Relaxed surfaces of AgSeK (Cmcm)

Miller indices refer to the conventional cell with roughly a = 6.5 Å, b = 8.2 Å, c = 6.7 Å. A slab's termination, or an adsorbate's site, needn't be the most stable one. Unless it was free, the lattice is the bulk crystal's, which may come from another functional.

A (011) slab (20 Ag, 20 K and 20 Se atoms), relaxed in r2SCAN+rVV10 with the first 24 atoms held:
60
Lattice="10.4116 0 0 0 12.9096 0 0 0 28.1347" pbc="T T F"
K 7.22 0 12.231
K 7.22 6.455 12.231
Se 6.588 3.227 12.717
Se 6.588 9.682 12.717
Ag 3.864 0 12.81
Ag 9.07 3.227 12.81
Ag 3.864 6.455 12.81
Ag 9.07 9.682 12.81
Se 1.14 3.227 12.903
Se 1.14 9.682 12.903
K 0.508 0 13.388
K 0.508 6.455 13.388
K 3.946 3.227 14.746
K 3.946 9.682 14.746
Se 3.314 0 15.232
Se 3.314 6.455 15.232
Ag 5.796 0 15.325
Ag 0.59 3.227 15.325
Ag 5.796 6.455 15.325
Ag 0.59 9.682 15.325
Se 8.278 0 15.418
Se 8.278 6.455 15.418
K 7.646 3.227 15.903
K 7.646 9.682 15.903
K 7.822 5.959 7.781
Se 7.073 9.369 7.81
K 6.067 12.498 7.755
Se 7.523 2.74 7.854
Ag 8.734 0.948 9.02
Ag 5.496 7.906 9.017
K 10.188 9.326 9.147
K 0.162 3.379 9.73
Se 9.8 6.391 10.223
Ag 7.169 3.058 10.298
Se 4.286 6.205 10.344
Ag 1.83 6.449 10.264
Ag 7.131 9.796 10.293
Ag 1.818 12.651 10.286
Se 9.813 12.184 10.404
Se 4.271 12.873 10.351
K 3.881 3.081 10.926
K 3.748 9.721 11.061
K 0.709 0.015 17.074
K 0.564 6.317 17.224
Se 5.05 2.537 17.737
Ag 7.747 0.126 17.842
Ag 2.63 2.979 17.848
Se 0.178 3.183 17.776
Ag 7.706 6.285 17.84
Se 0.159 9.435 17.795
Ag 2.619 9.642 17.876
Se 5.06 9.562 17.909
K 4.287 6.556 18.407
K 4.675 12.535 18.885
Ag 6.163 4.176 19.135
Ag 9.359 11.131 19.127
Se 7.396 5.959 20.291
Se 7.772 12.597 20.319
K 8.821 2.799 20.398
K 7.034 9.177 20.358
